Relaxed point defects in Sn2ZnCdN4 (Pmn21)

Each is one defect in a periodic cell, named by the atoms that it adds and removes. Nearby atoms may have rearranged, and its site needn't be the most stable one. Unless it was free, the lattice is the bulk crystal's, which may come from another functional.

One N vacancy (Cd8N31Sn16Zn8, charge -1), relaxed in r2SCAN:
63
Lattice="6.8467 6.0238 -5.611 6.8467 -6.0238 -5.611 -6.8467 6.0238 -5.611" pbc="T T T"
N 6.865 4.948 -14.789
Sn 5.141 4.05 -14.016
Sn 8.553 4.012 -14.028
Zn 3.441 7.069 -14.034
N 3.428 1.148 -12.023
N 10.253 1.163 -11.996
N 1.579 3.901 -11.966
N 5.243 3.971 -11.954
N 8.435 3.952 -11.968
N 3.419 7.165 -11.989
N 1.59 9.974 -11.958
N 6.836 0.957 -11.726
Sn 5.117 2.029 -11.249
Sn 8.546 2.024 -11.216
Zn 0.021 4.967 -11.213
Cd 3.374 5.045 -11.213
Zn 6.843 5 -11.239
Sn 1.706 8.042 -11.228
Sn 1.692 1.966 -11.125
N 6.824 -1.146 -9.161
N -1.794 2.077 -9.168
N 4.974 2.088 -9.17
N 0.024 4.869 -9.157
N 6.828 4.859 -9.197
N 1.814 8.114 -9.163
N 8.683 2.086 -9.15
N -1.795 8.132 -9.136
N 3.418 -0.942 -8.944
N 10.274 -0.928 -8.931
N 3.353 5.043 -8.917
Cd 0.107 1.064 -8.467
Sn 5.128 -2.042 -8.404
Sn 8.563 -2.022 -8.408
Cd 6.852 0.97 -8.428
Sn 1.687 3.821 -8.362
Sn -1.711 4.018 -8.422
Sn 5.095 4.025 -8.413
Sn 8.552 4.018 -8.411
Cd 0.017 6.963 -8.402
Zn 3.389 7.038 -8.428
Zn 3.609 0.941 -8.319
N 3.432 1.16 -6.351
N -1.604 3.948 -6.356
N 5.25 3.947 -6.353
N 5.237 -2.071 -6.344
N 1.593 4.01 -6.264
N 6.807 -5.102 -6.208
N 0.015 0.957 -6.174
N 6.847 0.936 -6.139
Sn 5.14 -4.015 -5.635
Cd 3.413 -0.965 -5.6
Sn -1.71 2.017 -5.626
Sn 5.161 2.034 -5.584
Sn 1.704 2.059 -5.611
Zn -0.022 5.002 -5.591
Zn 6.836 5.005 -5.634
Cd -3.426 5.079 -5.635
Cd 3.431 5.082 -5.607
N -1.86 2.065 -3.56
N 1.832 2.076 -3.556
N 3.418 -0.936 -3.327
Cd -0.001 0.965 -2.842
Zn 3.428 1.059 -2.824

One Cd vacancy (Cd7N32Sn16Zn8, charge -1, atomic moments summing to 0.7 μB), loosely relaxed in r2SCAN:
63
Lattice="6.8467 6.0238 -5.611 6.8467 -6.0238 -5.611 -6.8467 6.0238 -5.611" pbc="T T T"
N 6.848 4.839 -14.845
Sn 5.174 4.061 -14.031
Sn 8.522 4.062 -14.031
Zn 3.46 7.045 -14.02
N 3.415 1.14 -11.984
N 10.282 1.141 -11.983
N 1.596 3.939 -11.962
N 5.245 3.945 -11.958
N 8.452 3.946 -11.958
N 3.417 7.176 -11.981
N 1.603 9.971 -11.963
N 6.849 0.939 -11.739
Zn 6.849 4.996 -11.254
Sn 1.687 2.002 -11.213
Sn 5.133 2.019 -11.236
Sn 8.564 2.02 -11.236
Cd 3.42 5.061 -11.226
Sn 1.714 8.056 -11.191
Zn 0.002 11.024 -11.208
N 6.848 -1.148 -9.174
N -1.924 2.127 -9.18
N 1.929 2.128 -9.181
N 5.01 2.065 -9.156
N 8.687 2.065 -9.156
N 6.848 4.838 -9.182
N 0.002 4.888 -9.186
N -1.841 8.116 -9.13
N 1.844 8.116 -9.13
N 3.428 -0.938 -8.932
N 10.269 -0.939 -8.932
N 3.426 5.095 -8.933
Sn 5.124 -2.031 -8.416
Sn 8.572 -2.032 -8.417
Zn 3.39 1.023 -8.408
Cd 6.848 0.956 -8.411
Sn -1.705 4.013 -8.409
Sn 1.709 4.014 -8.408
Sn 5.125 4.007 -8.41
Sn 8.572 4.007 -8.41
Cd 0.001 7.012 -8.429
Zn 3.434 7.076 -8.423
N 5.256 -2.085 -6.351
N 3.435 1.152 -6.369
N 5.249 3.947 -6.353
N -1.594 3.946 -6.35
N 1.6 3.947 -6.349
N 6.849 -5.086 -6.188
N 6.849 0.955 -6.123
N 0.002 0.912 -6.019
Sn 5.164 -4.021 -5.602
Cd 3.431 -0.963 -5.615
Zn 6.85 -1.038 -5.629
Sn -1.673 1.994 -5.644
Sn 1.677 1.994 -5.645
Sn 5.138 2.033 -5.58
Zn 0.003 4.977 -5.614
Cd -3.419 5.054 -5.608
Cd 3.424 5.055 -5.608
N -1.839 2.086 -3.564
N 1.842 2.086 -3.564
N 3.424 -0.93 -3.321
Cd 0.001 0.96 -2.882
Zn 3.416 1.051 -2.813

One Zn vacancy (Cd8N32Sn16Zn7, charge -1, atomic moments summing to 0.7 μB), loosely relaxed in r2SCAN:
63
Lattice="6.8467 6.0238 -5.611 6.8467 -6.0238 -5.611 -6.8467 6.0238 -5.611" pbc="T T T"
N 6.85 4.871 -14.783
Sn 5.124 4.015 -14.016
Sn 8.576 4.014 -14.016
N 3.443 1.139 -11.98
N 10.258 1.138 -11.979
N 1.677 3.854 -12.012
N 3.411 7.178 -11.981
N 1.63 10.014 -11.954
N 5.237 3.971 -11.942
N 8.464 3.97 -11.942
N 6.85 0.955 -11.757
Sn 1.706 1.981 -11.201
Sn 5.15 2.023 -11.216
Sn 8.551 2.023 -11.216
Zn 6.851 4.989 -11.213
Cd 3.344 5.08 -11.216
Sn 1.686 8.064 -11.222
N 6.849 -1.158 -9.208
N 5.029 2.082 -9.157
N 8.669 2.082 -9.157
N 6.85 4.862 -9.173
N -1.837 8.124 -9.151
N 1.845 8.123 -9.151
N -1.833 2.065 -9.144
N 1.838 2.065 -9.144
N 0.003 4.88 -9.086
N 3.437 -0.936 -8.928
N 10.261 -0.936 -8.928
N 3.418 5.078 -8.937
Cd 0.003 6.97 -8.484
Sn 5.145 -2.038 -8.439
Sn 8.554 -2.037 -8.439
Cd 6.849 0.935 -8.375
Cd 0.002 0.964 -8.421
Zn 3.443 1.045 -8.413
Zn 10.256 1.046 -8.413
Sn -1.688 4.01 -8.415
Sn 1.694 4.01 -8.415
Sn 5.122 4.005 -8.405
Sn 8.578 4.005 -8.405
Zn -3.411 7.059 -8.419
Zn 3.419 7.059 -8.418
N 5.177 -2.17 -6.401
N 3.443 1.154 -6.369
N -1.601 3.927 -6.334
N 1.608 3.926 -6.334
N 5.224 3.991 -6.343
N 6.851 1.066 -6.17
N 6.85 -5.108 -6.127
N 0.004 0.929 -6.136
Zn 0.003 4.982 -5.652
Sn 5.148 -4.043 -5.59
Cd 3.51 -0.944 -5.605
Sn -1.71 2.003 -5.613
Sn 1.718 2.003 -5.613
Sn 5.168 2.041 -5.612
Zn 6.851 4.967 -5.619
Cd -3.396 5.062 -5.606
Cd 3.402 5.061 -5.605
N -1.82 2.049 -3.553
N 1.827 2.05 -3.552
N 3.435 -0.945 -3.327
Cd 0.003 0.948 -2.804

One Sn vacancy (Cd8N32Sn15Zn8, charge -3, atomic moments summing to 0.7 μB), loosely relaxed in r2SCAN:
63
Lattice="6.8467 6.0238 -5.611 6.8467 -6.0238 -5.611 -6.8467 6.0238 -5.611" pbc="T T T"
N 6.851 4.834 -14.803
Sn 5.132 4.007 -14.014
Sn 8.565 4.001 -14.019
N 3.539 1.113 -12.139
N 1.614 4.136 -12.075
N 10.227 1.201 -11.986
N 5.269 3.973 -11.953
N 8.423 3.959 -11.956
N 3.439 7.179 -11.986
N 1.582 9.945 -11.944
N 6.835 0.978 -11.726
Sn 5.089 2.033 -11.252
Sn 8.534 2.029 -11.206
Cd 3.405 5.025 -11.242
Zn 6.84 5.023 -11.214
Sn 1.727 8.026 -11.212
N 6.82 -1.144 -9.178
N -1.863 2.098 -9.191
N 5.008 2.084 -9.181
N -0.012 4.872 -9.192
N 6.851 4.869 -9.176
N 8.657 2.069 -9.136
N -1.791 8.107 -9.14
N 1.833 8.091 -9.147
N 3.42 -0.957 -8.95
N 10.292 -0.939 -8.954
N 3.435 5.096 -8.954
Cd -0.021 0.958 -8.581
Sn 8.569 -2.085 -8.489
Sn 5.122 -2.035 -8.413
Zn 3.469 1.016 -8.392
Cd 6.825 0.951 -8.411
Zn 10.277 1.03 -8.423
Sn -1.728 3.997 -8.4
Sn 1.718 4.046 -8.366
Sn 5.132 4.007 -8.411
Sn 8.548 3.999 -8.391
Cd 0 6.974 -8.388
Zn 3.451 7.072 -8.403
N 1.811 2.042 -8.278
N 5.238 -2.094 -6.355
N 5.233 3.871 -6.359
N 3.534 1.035 -6.305
N -1.636 3.97 -6.332
N 1.603 4.132 -6.28
N 6.695 -5.23 -6.209
N -0.051 0.925 -6.16
N 6.883 0.916 -6.123
Sn 1.726 2.051 -5.953
Sn 5.202 -4.055 -5.659
Zn 6.871 -1.109 -5.643
Cd 3.425 -1.02 -5.577
Sn -1.689 2.023 -5.603
Sn 5.171 1.975 -5.578
Zn -0.034 5.025 -5.594
Zn 6.813 4.983 -5.638
Cd 3.486 5.114 -5.618
Cd -3.52 5.185 -5.626
N 1.844 2.084 -3.77
N -1.812 2.072 -3.546
N 3.404 -0.959 -3.312
Zn 3.368 1.087 -2.868
Cd 0.126 1.016 -2.749

One interstitial N atom (Cd8N33Sn16Zn8, charge +1), loosely relaxed in r2SCAN:
65
Lattice="6.8467 6.0238 -5.611 6.8467 -6.0238 -5.611 -6.8467 6.0238 -5.611" pbc="T T T"
N 6.849 4.875 -14.766
Sn 5.122 4.015 -14.017
Sn 8.572 4.009 -14.008
Zn 3.423 7.088 -14.023
N 3.484 1.073 -11.997
N 10.286 1.209 -11.958
N 1.661 3.626 -11.985
N 5.27 3.931 -11.956
N 3.451 7.26 -11.984
N 8.454 3.963 -11.947
N 1.592 9.976 -11.921
N 6.87 0.97 -11.702
Sn 5.148 2.011 -11.188
Sn 8.565 2.05 -11.179
Zn 6.886 4.981 -11.203
Sn 1.698 8.04 -11.195
Zn -0.028 10.963 -11.193
Sn 1.734 1.664 -11.127
N 1.664 4.5 -11.085
Cd 3.796 5.288 -11.094
N 6.846 -1.123 -9.194
N 6.843 4.867 -9.161
N 1.806 2.009 -9.12
N -1.819 2.094 -9.133
N 4.997 2.09 -9.133
N 8.674 2.093 -9.119
N -0.101 4.942 -9.099
N -1.838 8.114 -9.128
N 1.831 8.102 -9.135
N 3.433 -0.932 -8.905
N 10.274 -0.909 -8.939
N 3.476 5.124 -8.882
Sn 1.709 4.027 -8.597
Sn 8.576 -2.006 -8.547
Sn 5.144 -1.993 -8.383
Cd -0.047 0.948 -8.356
Zn 3.436 1.037 -8.372
Cd 6.842 0.983 -8.422
Sn -1.77 4.01 -8.363
Sn 5.143 4.004 -8.364
Sn 8.554 4.016 -8.373
Cd 0 7.044 -8.351
Zn 3.434 7.104 -8.377
N 1.595 3.951 -6.468
N 3.424 1.142 -6.352
N 5.315 -2.051 -6.319
N -1.573 3.98 -6.317
N 5.22 3.98 -6.309
N 6.805 -5.151 -6.155
N -0.017 0.937 -6.092
N 6.795 1.037 -6.147
Sn 1.698 2.044 -5.668
Zn 0.045 5.009 -5.673
Cd 3.373 5.103 -5.682
Sn 5.168 -3.988 -5.577
Cd 3.411 -0.961 -5.596
Sn -1.675 2.081 -5.568
Sn 5.094 2.073 -5.576
Cd -3.396 4.997 -5.568
Zn 6.556 -0.77 -5.435
N 1.831 2.081 -3.588
N -1.816 2.106 -3.507
N 3.396 -0.939 -3.318
Cd 0.009 0.965 -2.834
Zn 3.421 1.034 -2.832

One interstitial N atom (Cd8N33Sn16Zn8, charge +3), loosely relaxed in r2SCAN:
65
Lattice="6.8467 6.0238 -5.611 6.8467 -6.0238 -5.611 -6.8467 6.0238 -5.611" pbc="T T T"
N 6.809 4.882 -14.814
Sn 5.055 4.047 -14.049
Zn 3.409 7.079 -14.005
Sn 8.191 3.732 -13.899
N 10.256 1.162 -11.997
N 3.408 1.269 -12.041
N 1.571 3.99 -11.996
N 5.253 3.99 -11.994
N 3.409 7.18 -11.981
N 1.574 9.978 -11.994
N 8.413 3.922 -11.904
N 6.818 0.953 -11.747
Sn 1.694 8.05 -11.26
Sn 8.546 1.957 -11.168
Sn 1.677 2.076 -11.237
Sn 5.14 2.076 -11.238
Zn 0.02 5.039 -11.232
Zn 6.806 5.042 -11.231
Cd 3.411 5.074 -11.227
N 3.393 -0.274 -9.376
N 6.868 -1.139 -9.203
N 1.753 2.178 -9.175
N 5.055 2.171 -9.175
N -0.031 4.905 -9.215
N 6.852 4.898 -9.218
N 1.802 8.017 -9.178
N -1.843 8.143 -9.175
N -1.831 2.046 -9.128
N 8.646 2.043 -9.128
N 10.261 -0.877 -8.985
N 3.412 5.105 -8.956
N 3.428 -1.262 -8.783
Sn -1.71 3.981 -8.465
Sn 8.532 3.978 -8.465
Sn 8.621 -1.978 -8.439
Cd 0.018 0.962 -8.411
Cd 6.796 0.963 -8.411
Sn 1.677 4.104 -8.414
Sn 5.142 4.1 -8.415
Cd -0.111 6.948 -8.41
Zn 3.407 7.043 -8.414
Sn 5.494 -2.296 -8.286
Zn 3.405 1.575 -8.32
N 3.409 1.172 -6.395
N -1.6 3.956 -6.382
N 1.575 3.977 -6.361
N 5.249 3.976 -6.362
N 5.258 -2.103 -6.293
N 6.847 -5.07 -6.137
N -0.008 0.963 -6.141
N 6.827 0.962 -6.141
Cd -3.439 5.144 -6.115
Cd 3.412 5.065 -5.651
Sn 5.119 -4.066 -5.557
Cd 3.413 -0.941 -5.633
Sn -1.722 2.028 -5.65
Sn 1.679 2.056 -5.619
Sn 5.14 2.055 -5.618
Zn -0.022 4.999 -5.642
Zn 6.847 5.001 -5.646
N -1.832 1.997 -3.569
N 1.808 2.118 -3.565
N 3.41 -0.943 -3.328
Zn 3.405 1.085 -2.88
Cd 0.078 0.919 -2.801

One interstitial N atom (Cd8N33Sn16Zn8, charge -1), loosely relaxed in r2SCAN:
65
Lattice="6.8467 6.0238 -5.611 6.8467 -6.0238 -5.611 -6.8467 6.0238 -5.611" pbc="T T T"
N 6.82 4.8 -14.851
Sn 5.113 4.002 -14.02
Sn 8.582 4.072 -14.043
N 3.393 1.175 -12.058
N 1.598 4.004 -12.095
N 10.275 1.196 -11.987
N 5.24 3.951 -11.959
N 8.44 3.983 -11.977
N 3.438 7.219 -12.004
N 1.61 9.995 -11.956
N 6.828 0.984 -11.733
Sn 1.681 2.095 -11.324
Cd 3.412 5.09 -11.281
Sn 5.09 2.029 -11.22
Sn 8.547 2.053 -11.231
Zn 6.831 4.979 -11.208
Sn 1.743 8.078 -11.205
N 1.832 2.521 -9.336
N 6.863 -1.103 -9.217
N -1.823 2.119 -9.189
N 5.001 2.072 -9.159
N 8.679 2.088 -9.172
N 6.837 4.839 -9.175
N -0.073 5.052 -9.225
N -1.842 8.12 -9.136
N 1.854 8.148 -9.144
N 3.5 -1.014 -8.993
N 10.297 -0.9 -8.961
N 3.483 5.231 -8.992
Sn 8.586 -2.033 -8.556
Sn 5.196 -2.025 -8.419
Cd -0.222 0.818 -8.365
Cd 6.859 0.987 -8.425
Zn 10.268 1.072 -8.436
Sn -1.699 4.042 -8.43
Sn 5.087 4.012 -8.434
Sn 8.555 4.001 -8.404
Sn 1.696 4.33 -8.446
Cd -0.008 7.119 -8.388
Zn 3.479 7.164 -8.414
Zn 3.662 0.847 -8.274
N 1.837 1.531 -8.331
N 5.289 -2.065 -6.356
N -1.577 3.968 -6.37
N 5.245 3.952 -6.374
N 1.618 4.067 -6.407
N 3.599 1.052 -6.26
N 6.857 -5.083 -6.217
N -0.068 0.907 -6.082
N 6.907 0.985 -6.146
Sn 1.742 1.999 -6.015
Zn 6.87 -0.994 -5.668
Zn 6.844 5.002 -5.66
Cd -3.411 5.103 -5.653
Sn 5.176 -3.994 -5.637
Cd 3.446 -1.017 -5.568
Sn -1.696 2.046 -5.596
Sn 5.209 2.041 -5.572
Zn 0.001 5.019 -5.632
Cd 3.458 5.101 -5.623
N 1.848 2.117 -3.808
N -1.77 2.095 -3.539
N 3.408 -0.947 -3.303
Cd 0.094 0.973 -2.95
Zn 3.362 1.067 -2.921

One interstitial N atom (Cd8N33Sn16Zn8, charge -3), loosely relaxed in r2SCAN:
65
Lattice="6.8467 6.0238 -5.611 6.8467 -6.0238 -5.611 -6.8467 6.0238 -5.611" pbc="T T T"
N 6.841 4.824 -14.873
Sn 5.132 3.923 -14.149
Sn 8.542 4.03 -14.018
N 1.496 3.923 -12.142
N 5.351 3.925 -12.141
N 3.423 1.118 -12.017
N 8.435 4 -11.955
N 3.423 7.232 -12.024
N 1.613 9.981 -11.964
N 10.27 1.339 -11.882
N 6.784 0.996 -11.722
Cd 3.422 5.137 -11.465
Sn 8.492 2.062 -11.202
Zn 0.051 4.965 -11.236
Zn 6.796 4.966 -11.235
Sn 1.705 8.068 -11.201
Sn 1.848 2.147 -11.098
Sn 4.999 2.147 -11.1
N 3.422 3.513 -10.127
N 6.852 -1.198 -9.262
N 0.065 4.826 -9.192
N 6.781 4.825 -9.191
N -1.822 8.003 -9.215
N -1.83 2.083 -9.142
N 8.675 2.083 -9.142
N 1.817 8.128 -9.142
N 10.269 -0.976 -9.042
N 1.669 1.865 -9.005
N 5.175 1.866 -9.007
N 3.423 -0.977 -8.95
Sn 8.56 -2.101 -8.538
Zn 10.269 1.02 -8.495
Sn 1.88 3.938 -8.512
Sn 4.967 3.938 -8.511
Sn 5.151 -1.993 -8.407
Cd -0.12 0.849 -8.376
Cd 6.964 0.85 -8.376
Zn 3.422 1.011 -8.433
Sn -1.673 3.999 -8.413
Sn 8.52 3.999 -8.413
Cd 0.013 6.942 -8.384
Zn 3.423 7.193 -8.327
N 3.424 5.284 -8.13
N 3.424 1.101 -6.384
N 1.529 3.869 -6.385
N 5.319 3.868 -6.384
N -1.612 3.957 -6.353
N 5.259 -2.024 -6.344
N 6.91 -5.028 -6.11
N -0.056 0.908 -6.095
N 6.903 0.908 -6.095
Cd 3.423 5.087 -5.807
Sn 1.687 1.976 -5.67
Sn 5.161 1.976 -5.668
Zn 0.016 5.015 -5.679
Zn 6.831 5.015 -5.678
Sn 5.201 -3.961 -5.59
Cd 3.423 -0.983 -5.592
Sn -1.705 2.044 -5.59
Cd -3.423 5.088 -5.622
N 1.821 1.979 -3.605
N -1.817 2.105 -3.531
N 3.423 -0.988 -3.319
Cd -0.014 0.918 -2.772
Zn 3.422 1.001 -2.815

One interstitial N atom (Cd8N33Sn16Zn8, charge +2, atomic moments summing to 0.7 μB), loosely relaxed in r2SCAN:
65
Lattice="6.8467 6.0238 -5.611 6.8467 -6.0238 -5.611 -6.8467 6.0238 -5.611" pbc="T T T"
N 6.853 4.878 -14.766
Sn 5.132 4.009 -14.01
Sn 8.576 4.012 -14.003
Zn 3.412 7.093 -14.002
N 1.645 3.656 -12.156
N 3.449 1.118 -11.982
N 10.285 1.21 -11.963
N 3.444 7.238 -11.963
N 5.268 3.929 -11.949
N 8.452 3.955 -11.943
N 1.598 9.981 -11.925
N 6.86 0.962 -11.711
N 1.647 4.58 -11.403
Sn 5.15 2.011 -11.181
Sn 8.559 2.04 -11.179
Zn 6.888 4.971 -11.202
Sn 1.699 8.053 -11.184
Zn -0.011 10.965 -11.188
Sn 1.721 1.663 -11.077
Cd 3.841 5.291 -11.051
N 6.832 -1.109 -9.178
N 6.84 4.871 -9.161
N -1.829 2.091 -9.123
N 1.806 2.069 -9.093
N 4.999 2.08 -9.129
N 8.671 2.091 -9.118
N -0.041 4.905 -9.101
N -1.843 8.109 -9.118
N 1.83 8.105 -9.128
N 3.433 -0.928 -8.913
N 10.295 -0.9 -8.94
N 3.443 5.1 -8.869
Sn 8.599 -2.007 -8.768
Sn 5.136 -1.998 -8.376
Cd -0.059 0.946 -8.363
Zn 3.444 1.032 -8.373
Cd 6.846 0.991 -8.397
Sn -1.756 4.007 -8.369
Sn 1.712 4.031 -8.415
Sn 5.145 3.991 -8.365
Sn 8.559 4.018 -8.378
Cd 0.001 7.036 -8.362
Zn 3.425 7.105 -8.379
N 3.437 1.134 -6.359
N 5.305 -2.054 -6.312
N 1.606 3.946 -6.335
N -1.574 3.981 -6.323
N 5.246 3.97 -6.312
N 6.812 -5.125 -6.138
N -0.032 0.924 -6.104
N 6.803 1.015 -6.118
Sn 1.697 1.976 -5.665
Cd 3.446 5.126 -5.678
Sn 5.156 -3.983 -5.564
Cd 3.399 -0.968 -5.591
Sn -1.678 2.083 -5.566
Sn 5.098 2.069 -5.566
Cd -3.394 5.007 -5.576
Zn 0.003 5.026 -5.645
Zn 6.493 -0.777 -5.408
N 1.826 2.039 -3.595
N -1.818 2.103 -3.505
N 3.411 -0.934 -3.312
Cd -0.005 0.961 -2.818
Zn 3.423 1.028 -2.819

One interstitial N atom (Cd8N33Sn16Zn8, charge -2, atomic moments summing to 0.8 μB), relaxed in r2SCAN:
65
Lattice="6.8467 6.0238 -5.611 6.8467 -6.0238 -5.611 -6.8467 6.0238 -5.611" pbc="T T T"
N 6.828 4.822 -14.863
Sn 5.13 3.916 -14.124
Sn 8.542 4.037 -14.026
N 1.519 3.916 -12.105
N 5.328 3.917 -12.105
N 3.424 1.161 -11.982
N 8.443 3.982 -11.961
N 3.424 7.241 -12.027
N 1.604 9.986 -11.969
N 10.271 1.27 -11.913
N 6.805 0.977 -11.737
Cd 3.422 5.139 -11.483
Sn 8.506 2.048 -11.215
Zn 0.041 4.963 -11.236
Zn 6.805 4.964 -11.236
Sn 1.702 8.07 -11.212
Sn 1.786 2.11 -11.112
Sn 5.061 2.11 -11.113
N 3.423 3.657 -9.972
N 6.864 -1.201 -9.251
N -1.839 2.082 -9.159
N 8.683 2.082 -9.158
N 0.055 4.825 -9.192
N 6.791 4.825 -9.192
N -1.825 8.004 -9.207
N 1.806 8.137 -9.154
N 3.423 -0.973 -8.961
N 10.27 -0.984 -9.014
N 1.674 1.865 -9.033
N 5.171 1.865 -9.034
Sn 8.562 -2.108 -8.513
Zn 10.269 1.02 -8.488
Sn 1.835 3.925 -8.494
Sn 5.011 3.925 -8.494
Sn 5.15 -1.987 -8.415
Cd -0.124 0.853 -8.385
Cd 6.969 0.854 -8.384
Zn 3.423 1.008 -8.443
Sn -1.683 3.996 -8.419
Sn 8.529 3.996 -8.419
Cd 0.015 6.94 -8.4
Zn -3.424 7.031 -8.408
Zn 3.423 7.237 -8.362
N 3.423 5.319 -8.191
N 5.25 -2.042 -6.35
N 3.424 1.101 -6.395
N 1.56 3.878 -6.382
N 5.286 3.877 -6.382
N -1.603 3.962 -6.358
N 6.889 -5.047 -6.125
N -0.046 0.911 -6.106
N 6.894 0.911 -6.105
Cd 3.423 5.07 -5.762
Sn 1.695 1.971 -5.66
Sn 5.152 1.971 -5.66
Zn 0.02 5.003 -5.671
Zn 6.827 5.003 -5.671
Sn 5.188 -3.976 -5.604
Cd 3.423 -0.979 -5.591
Sn -1.701 2.046 -5.601
Cd -3.424 5.091 -5.633
N 1.824 1.98 -3.596
N -1.807 2.113 -3.543
N 3.423 -0.976 -3.311
Cd -0.017 0.916 -2.789

One interstitial Cd atom (Cd9N32Sn16Zn8, charge +2), loosely relaxed in r2SCAN:
65
Lattice="6.8467 6.0238 -5.611 6.8467 -6.0238 -5.611 -6.8467 6.0238 -5.611" pbc="T T T"
N 6.807 4.818 -14.813
Sn 5.093 3.772 -14.165
Sn 8.581 4.01 -14.046
Cd 5.416 6.218 -13.018
N 3.507 1.186 -12.084
N 1.609 4.042 -12.055
N 5.255 3.991 -12.063
N 10.287 1.164 -11.987
N 8.464 3.974 -11.987
N 3.52 7.234 -11.979
N 1.637 9.975 -11.959
N 6.876 0.981 -11.8
Sn 1.826 2.128 -11.396
Sn 8.568 2.045 -11.269
Sn 5.19 2.054 -11.252
Zn 0.023 5.009 -11.233
Cd 3.375 5.074 -11.174
Sn 1.731 8.048 -11.236
Zn 6.953 4.945 -11.12
N 2.035 2.209 -9.321
N -1.793 7.931 -9.279
N 6.845 -1.118 -9.234
Cd 0.314 0.99 -9.151
N -1.775 2.027 -9.175
N 5.076 2.114 -9.199
N 8.639 2.125 -9.211
N 0.023 4.839 -9.206
N 1.851 8.111 -9.178
N 6.873 4.898 -9.133
N 3.411 -0.9 -8.971
N 10.338 -0.931 -8.962
N 3.456 5.132 -8.937
Zn 10.154 1.115 -8.557
Sn 8.571 -1.967 -8.497
Cd 6.866 0.977 -8.464
Zn 3.48 1.071 -8.484
Cd 0.057 6.94 -8.459
Sn 5.134 -1.907 -8.371
Sn -1.683 3.979 -8.419
Sn 1.755 4.043 -8.428
Sn 5.142 4.025 -8.43
Sn 8.587 4.019 -8.403
Zn 3.432 7.092 -8.408
N 3.414 1.15 -6.451
N 5.259 3.933 -6.37
N -1.58 4.035 -6.358
N 1.611 3.972 -6.372
N 5.26 -2.012 -6.322
N 6.902 0.935 -6.192
N 6.913 -5.041 -6.086
N -0.052 0.989 -5.901
Sn 5.148 -3.957 -5.675
Sn 1.726 2.043 -5.65
Sn 5.164 1.971 -5.726
Zn 6.861 4.943 -5.696
Zn 0.026 5.044 -5.658
Cd 3.452 5.077 -5.656
Cd 3.419 -0.926 -5.611
Cd -3.42 5.135 -5.64
Sn -1.709 2.228 -5.423
N 1.88 2.113 -3.578
N -1.817 2.161 -3.398
N 3.451 -0.988 -3.345
Zn 3.434 0.979 -2.885
Cd 0.043 1 -2.842

One interstitial Zn atom (Cd8N32Sn16Zn9, charge +2), loosely relaxed in r2SCAN:
65
Lattice="6.8467 6.0238 -5.611 6.8467 -6.0238 -5.611 -6.8467 6.0238 -5.611" pbc="T T T"
N 6.856 4.808 -14.827
Sn 5.122 3.996 -14.052
Sn 8.557 3.948 -14.04
N 10.283 1.134 -11.955
N 3.442 1.152 -11.987
N 1.619 3.935 -11.958
N 5.288 3.909 -11.99
N 8.447 3.901 -11.983
N 3.438 7.181 -12.001
N 1.608 10.085 -12.029
N 6.844 0.918 -11.66
Cd 3.505 5.028 -11.355
Sn 1.739 8.183 -11.372
Zn 6.858 4.965 -11.262
Sn 1.713 1.996 -11.23
Sn 5.128 2.017 -11.17
Sn 8.564 2.001 -11.192
Zn 1.611 6.075 -9.716
N 6.851 -1.153 -9.16
N 1.83 1.958 -9.165
N 0.106 4.863 -9.151
N 6.819 4.878 -9.225
N 1.81 8.012 -9.244
N -1.884 8.108 -9.2
N -1.793 2.087 -9.148
N 4.999 2.072 -9.119
N 8.681 2.093 -9.132
N 3.412 -1.011 -8.959
N 10.271 -0.934 -8.93
N 3.304 5.069 -8.944
Sn 8.567 4.055 -8.484
Sn 5.137 -2.04 -8.432
Sn 8.571 -2.032 -8.422
Cd -0.013 0.884 -8.427
Zn 3.431 0.961 -8.418
Cd 6.854 0.956 -8.429
Zn 10.288 1.048 -8.441
Sn -1.71 4.012 -8.429
Sn 5.116 4.013 -8.436
Sn 1.722 3.778 -8.28
Zn 3.546 7.124 -8.332
Cd -0.255 7.065 -8.22
N 5.233 -2.103 -6.369
N 3.438 1.126 -6.386
N -1.57 3.944 -6.373
N 5.252 3.938 -6.38
N 1.61 3.881 -6.255
N 6.846 -5.086 -6.134
N 0.015 0.911 -6.15
N 6.914 0.929 -6.097
Zn 6.813 -1.111 -5.735
Cd 3.42 -0.983 -5.652
Sn 5.158 -4.015 -5.592
Sn 1.724 1.938 -5.55
Sn -1.672 2.011 -5.635
Sn 5.156 2.001 -5.64
Zn 0.008 4.95 -5.583
Cd 3.438 5.044 -5.602
Zn 6.828 5 -5.638
Cd -3.378 5.079 -5.624
N -1.801 2.066 -3.573
N 1.812 2.052 -3.503
N 3.453 -0.924 -3.367
Cd -0.006 0.942 -2.794
Zn 3.401 1.033 -2.8
